Relaxed structures: Ta4AlSi

In Ta4AlSi, one Ta atom in 16 was replaced by Ti, Mo or W. All runs used one cell of 24 atoms, in which the atoms and the lattice relaxed.

Ta4AlSi (I422), relaxed in HSE06:
{"group": "I422", "cell": {"a": 6.256, "c": 5.059}, "sites": [["Al", "2a", 0, 0, 0], ["Si", "2b", 0, 0, 0.5], ["Ta", "8j", 0.161, 0.339, 0.75]]}

Ta4AlSi (I422), relaxed in HISS:
{"group": "I422", "cell": {"a": 6.243, "c": 5.039}, "sites": [["Al", "2a", 0, 0, 0], ["Si", "2b", 0, 0, 0.5], ["Ta", "8j", 0.1612, 0.3388, 0.75]]}

Ti substituting for Ta in Ta4AlSi (I422), 1 in 16, relaxed in r2SCAN:
24
Lattice="6.2478 -0.0012 5.0622 6.2505 -0.0039 -5.0655 -0.0012 6.2478 -5.0622" pbc="T T T"
Si 6.251 6.244 -7.593
Ta 5.245 4.114 -6.333
Ta 8.379 5.244 -6.327
Al 6.249 -0.001 -5.067
Si 9.364 3.121 -5.064
Al 6.254 6.224 -5.055
Ta 8.375 0.986 -3.801
Ta 5.266 2.139 -3.799
Ta 1.003 4.127 -3.797
Ti 7.248 4.12 -3.799
Ta 4.114 5.247 -3.796
Ta 10.375 5.246 -3.801
Al 3.127 3.121 -2.531
Al 9.352 3.126 -2.543
Si 6.249 6.236 -2.533
Ta 4.135 1 -1.265
Ta 10.376 1.006 -1.27
Ta 0.996 2.129 -1.263
Ta 7.242 2.117 -1.265
Ta 5.253 4.119 -1.269
Ta 8.371 5.251 -1.27
Si 9.371 3.123 -0.004
Ta 8.375 0.999 1.265
Ta 5.245 2.12 1.265

Ti substituting for Ta in Ta4AlSi (I422), 1 in 16, relaxed in PBEsol:
24
Lattice="6.2141 -0.0006 5.0466 6.2167 -0.0033 -5.0499 -0.0006 6.2141 -5.0466" pbc="T T T"
Ta 5.219 4.089 -6.316
Ta 8.338 5.219 -6.307
Al 6.215 0 -5.051
Si 3.107 3.108 -5.051
Si 9.311 3.106 -5.047
Al 6.221 6.188 -5.038
Ta 8.334 0.978 -3.79
Ta 5.244 2.133 -3.787
Ta 0.994 4.1 -3.785
Ti 7.207 4.096 -3.787
Ta 4.089 5.223 -3.784
Ta 10.316 5.222 -3.789
Si 6.219 -0.003 -2.523
Al 3.11 3.105 -2.523
Al 9.298 3.111 -2.536
Si 6.217 6.201 -2.527
Ta 4.111 0.993 -1.26
Ta 10.318 0.999 -1.267
Ta 0.987 2.119 -1.261
Ta 7.199 2.108 -1.258
Ta 5.227 4.093 -1.263
Ta 8.33 5.227 -1.267
Ta 8.334 0.992 1.261
Ta 5.219 2.111 1.261

Ti substituting for Ta in Ta4AlSi (I422), 1 in 16, relaxed in HSE06:
24
Lattice="6.2484 -0.0014 5.0555 6.251 -0.004 -5.0586 -0.0014 6.2484 -5.0555" pbc="T T T"
Si 6.251 6.243 -7.583
Ta 5.243 4.116 -6.321
Ta 8.378 5.241 -6.317
Si 9.365 3.121 -5.057
Al 6.255 6.224 -5.047
Ta 8.372 0.989 -3.796
Ta 5.267 2.139 -3.794
Ta 1.006 4.13 -3.792
Ti 7.251 4.122 -3.794
Ta 4.117 5.244 -3.791
Ta 10.377 5.244 -3.795
Al 3.127 3.121 -2.527
Al 9.352 3.127 -2.54
Si 6.25 6.237 -2.53
Ta 4.138 1.002 -1.263
Ta 10.378 1.008 -1.269
Ta 0.998 2.128 -1.258
Ta 7.244 2.115 -1.266
Ta 5.252 4.121 -1.271
Ta 8.369 5.249 -1.271
Al 12.497 -0.003 -0.005
Si 9.371 3.123 -0.004
Ta 8.374 1 1.264
Ta 5.243 2.118 1.263

Mo substituting for Ta in Ta4AlSi (I422), 1 in 16, relaxed in r2SCAN:
24
Lattice="6.238 0.0084 5.0631 6.2366 0.0098 -5.0614 0.0084 6.238 -5.0631" pbc="T T T"
Ta 5.221 4.12 -6.356
Ta 8.365 5.247 -6.334
Al 6.23 0.018 -5.06
Si 3.128 3.123 -5.061
Si 9.336 3.138 -5.054
Al 6.251 6.21 -5.051
Ta 8.354 1.004 -3.798
Ta 5.302 2.189 -3.796
Ta 1.006 4.121 -3.797
Mo 7.285 4.172 -3.796
Ta 4.117 5.241 -3.794
Ta 10.37 5.254 -3.795
Si 6.236 0.015 -2.531
Al 3.131 3.117 -2.532
Al 9.323 3.138 -2.542
Si 6.251 6.223 -2.538
Ta 4.127 1.003 -1.265
Ta 10.354 1.022 -1.264
Ta 1.001 2.108 -1.287
Ta 8.36 5.252 -1.259
Ta 7.233 2.108 -1.236
Ta 5.231 4.124 -1.244
Ta 8.358 1.019 1.265
Ta 5.227 2.112 1.266

Mo substituting for Ta in Ta4AlSi (I422), 1 in 16, relaxed in PBEsol:
24
Lattice="6.2018 0.0096 5.0526 6.2002 0.0112 -5.0506 0.0096 6.2018 -5.0526" pbc="T T T"
Ta 5.196 4.095 -6.341
Ta 8.321 5.223 -6.325
Al 6.192 0.019 -5.049
Si 3.111 3.104 -5.05
Si 9.28 3.123 -5.044
Al 6.217 6.175 -5.041
Ta 8.307 0.998 -3.791
Ta 5.276 2.182 -3.788
Ta 0.996 4.093 -3.789
Mo 7.24 4.146 -3.788
Ta 4.092 5.213 -3.786
Ta 10.305 5.228 -3.786
Si 6.198 0.017 -2.527
Al 3.113 3.098 -2.528
Al 9.27 3.122 -2.536
Si 6.217 6.186 -2.533
Ta 4.1 0.996 -1.262
Ta 10.292 1.016 -1.262
Ta 0.992 2.099 -1.283
Ta 8.317 5.227 -1.252
Ta 7.189 2.102 -1.235
Ta 5.204 4.098 -1.243
Ta 8.313 1.009 1.263
Ta 5.199 2.103 1.263

Mo substituting for Ta in Ta4AlSi (I422), 1 in 16, relaxed in HSE06:
24
Lattice="6.239 0.0066 5.0558 6.2364 0.0092 -5.0527 0.0066 6.239 -5.0558" pbc="T T T"
Ta 5.214 4.121 -6.353
Ta 8.359 5.239 -6.317
Al 6.23 0.02 -5.052
Si 3.128 3.124 -5.054
Si 9.334 3.137 -5.044
Al 6.249 6.205 -5.041
Ta 8.352 1.005 -3.791
Ta 5.307 2.194 -3.79
Ta 1.009 4.126 -3.791
Mo 7.293 4.18 -3.79
Ta 4.118 5.239 -3.789
Ta 10.373 5.248 -3.788
Si 6.237 0.015 -2.526
Al 3.133 3.117 -2.528
Al 9.318 3.136 -2.538
Si 6.25 6.221 -2.536
Ta 4.129 1.003 -1.262
Ta 10.355 1.023 -1.262
Ta 1.005 2.104 -1.289
Ta 8.352 5.246 -1.263
Ta 7.234 2.101 -1.226
Ta 5.226 4.128 -1.238
Ta 8.355 1.021 1.264
Ta 5.223 2.108 1.264

W substituting for Ta in Ta4AlSi (I422), 1 in 16, relaxed in r2SCAN:
24
Lattice="6.2389 0.0073 5.0595 6.2368 0.0094 -5.0569 0.0073 6.2389 -5.0595" pbc="T T T"
Ta 5.228 4.125 -6.338
Ta 8.357 5.242 -6.321
Al 6.231 0.014 -5.056
Si 3.126 3.122 -5.057
Al 6.249 6.225 -5.05
Si 9.342 3.138 -5.049
Ta 8.352 1.011 -3.794
Ta 5.288 2.175 -3.793
Ta 1.005 4.122 -3.794
W 7.278 4.165 -3.793
Ta 4.124 5.239 -3.792
Ta 10.367 5.252 -3.791
Si 6.235 0.013 -2.529
Al 3.128 3.118 -2.53
Al 9.338 3.136 -2.536
Si 6.251 6.229 -2.537
Ta 4.122 1.002 -1.262
Ta 10.354 1.016 -1.265
Ta 1.002 2.111 -1.276
Ta 5.234 4.126 -1.253
Ta 8.355 5.244 -1.265
Ta 7.238 2.115 -1.248
Ta 8.358 1.015 1.264
Ta 5.231 2.116 1.265

W substituting for Ta in Ta4AlSi (I422), 1 in 16, relaxed in PBEsol:
24
Lattice="6.2031 0.008 5.0495 6.201 0.0102 -5.0469 0.008 6.2031 -5.0495" pbc="T T T"
Ta 5.203 4.099 -6.324
Ta 8.314 5.217 -6.313
Al 6.194 0.015 -5.046
Si 3.109 3.103 -5.047
Si 9.289 3.122 -5.04
Al 6.215 6.191 -5.041
Ta 8.306 1.004 -3.787
Ta 5.261 2.166 -3.786
Ta 0.996 4.094 -3.787
W 7.234 4.139 -3.786
Ta 4.099 5.211 -3.784
Ta 10.303 5.226 -3.783
Si 6.198 0.014 -2.524
Al 3.11 3.099 -2.525
Al 9.286 3.12 -2.53
Si 6.217 6.194 -2.531
Ta 4.095 0.994 -1.259
Ta 10.292 1.008 -1.263
Ta 0.993 2.102 -1.272
Ta 5.207 4.099 -1.252
Ta 8.312 5.219 -1.259
Ta 7.194 2.108 -1.247
Ta 8.313 1.005 1.262
Ta 5.204 2.107 1.263

W substituting for Ta in Ta4AlSi (I422), 1 in 16, relaxed in HSE06:
24
Lattice="6.2397 0.0063 5.0531 6.2371 0.0089 -5.05 0.0063 6.2397 -5.0531" pbc="T T T"
Ta 5.222 4.128 -6.334
Ta 8.352 5.235 -6.308
Si 3.126 3.123 -5.051
Al 6.232 0.015 -5.049
Si 9.343 3.136 -5.042
Al 6.247 6.223 -5.043
Ta 8.35 1.013 -3.788
Ta 5.288 2.175 -3.788
Ta 1.01 4.127 -3.789
W 7.286 4.172 -3.788
Ta 4.127 5.236 -3.788
Ta 10.372 5.247 -3.785
Si 6.236 0.013 -2.525
Al 3.129 3.119 -2.527
Al 9.337 3.134 -2.533
Si 6.25 6.229 -2.534
Ta 4.125 1.003 -1.26
Ta 10.356 1.018 -1.262
Ta 1.007 2.106 -1.277
Ta 8.349 5.238 -1.267
Ta 7.241 2.108 -1.241
Ta 5.229 4.131 -1.248
Ta 8.354 1.019 1.263
Ta 5.228 2.112 1.264

W substituting for Ta in Ta4AlSi (I422), 1 in 16, relaxed in HISS:
24
Lattice="6.2273 0.0054 5.0303 6.2249 0.0078 -5.0273 0.0054 6.2273 -5.0303" pbc="T T T"
Ta 5.209 4.12 -6.307
Ta 8.333 5.221 -6.277
Al 6.221 0.015 -5.027
Si 3.119 3.117 -5.028
Si 9.325 3.128 -5.019
Al 6.234 6.21 -5.02
Ta 8.333 1.011 -3.771
Ta 5.275 2.167 -3.771
Ta 1.008 4.119 -3.772
W 7.269 4.162 -3.771
Ta 4.119 5.225 -3.771
Ta 10.352 5.234 -3.769
Si 6.225 0.011 -2.513
Al 3.122 3.113 -2.515
Al 9.318 3.126 -2.522
Si 6.236 6.217 -2.523
Ta 4.118 1.002 -1.255
Ta 10.337 1.016 -1.256
Ta 1.007 2.102 -1.271
Ta 8.329 5.225 -1.265
Ta 7.228 2.101 -1.235
Ta 5.218 4.124 -1.243
Ta 8.336 1.017 1.258
Ta 5.216 2.106 1.258
